Relaxed crystal structures

CeNiAs2 (P4/nmm), relaxed in r2SCAN:
{"group": "P4/nmm", "origin": 2, "cell": {"a": 4.003, "c": 9.653}, "sites": [["Ce", "2c", 0.25, 0.25, 0.2448], ["Ni", "2b", 0.75, 0.25, 0.5], ["As", "2a", 0.75, 0.25, 0], ["As", "2c", 0.25, 0.25, 0.6319]]}

Zr2NiAs (P21/m), relaxed in r2SCAN:
{"group": "P2_1/m", "cell": {"a": 5.463, "b": 3.783, "c": 7.297, "beta": 99.06}, "sites": [["Zr", "2e", 0.2114, 0.25, 0.3269], ["Zr", "2e", 0.3117, 0.25, 0.8621], ["Ni", "2e", 0.8495, 0.25, 0.9431], ["As", "2e", 0.7259, 0.25, 0.4034]]}

Zr2NiAs (P21/m), relaxed in r2SCAN:
{"group": "P2_1/m", "cell": {"a": 5.331, "b": 3.71, "c": 7.641, "beta": 110.97}, "sites": [["Zr", "2e", 0.2866, 0.25, 0.0793], ["Zr", "2e", 0.2933, 0.25, 0.5658], ["Ni", "2e", 0.8424, 0.25, 0.7031], ["As", "2e", 0.8477, 0.25, 0.2097]]}

Sc2NiAs (P21/m), relaxed in r2SCAN:
{"group": "P2_1/m", "cell": {"a": 5.333, "b": 3.802, "c": 7.51, "beta": 111.52}, "sites": [["Sc", "2e", 0.2758, 0.25, 0.0889], ["Sc", "2e", 0.2894, 0.25, 0.5555], ["Ni", "2e", 0.8521, 0.25, 0.7143], ["As", "2e", 0.8347, 0.25, 0.2087]]}

Sc2NiAs (Pnma), relaxed in r2SCAN:
{"group": "Pnma", "cell": {"a": 7.056, "b": 3.942, "c": 10.4}, "sites": [["Sc", "4c", 0.9593, 0.25, 0.2928], ["Sc", "4c", 0.7026, 0.25, 0.547], ["Ni", "4c", 0.0856, 0.25, 0.5269], ["As", "4c", 0.3395, 0.25, 0.669]]}

Sc2NiAs (Fm-3m), relaxed in r2SCAN:
{"group": "Fm-3m", "cell": {"a": 6.476}, "sites": [["Sc", "8c", 0.25, 0.25, 0.25], ["Ni", "4a", 0, 0, 0], ["As", "4b", 0.5, 0.5, 0.5]]}

ScAs (Pm-3m), relaxed in r2SCAN:
{"group": "Pm-3m", "cell": {"a": 3.381}, "sites": [["Sc", "1a", 0, 0, 0], ["As", "1b", 0.5, 0.5, 0.5]]}

LuNiSi2 (Cmcm), relaxed in r2SCAN:
{"group": "Cmcm", "cell": {"a": 3.864, "b": 16.463, "c": 3.876}, "sites": [["Lu", "4c", 0, 0.105, 0.25], ["Ni", "4c", 0, 0.3252, 0.25], ["Si", "4c", 0, 0.46, 0.25], ["Si", "4c", 0, 0.7495, 0.25]]}

ScNiAs2 (P-3m1), relaxed in r2SCAN:
{"group": "P-3m1", "cell": {"a": 3.669, "c": 5.864}, "sites": [["Sc", "1a", 0, 0, 0], ["Ni", "1b", 0, 0, 0.5], ["As", "2d", "1/3", "2/3", 0.2985]]}

Zr2NiAs (Pmmn), relaxed in r2SCAN:
{"group": "Pmmn", "origin": 2, "cell": {"a": 3.757, "b": 3.724, "c": 10.074}, "sites": [["Zr", "2a", 0.25, 0.25, 0.8968], ["Zr", "2b", 0.25, 0.75, 0.6018], ["Ni", "2a", 0.25, 0.25, 0.1612], ["As", "2b", 0.25, 0.75, 0.3186]]}
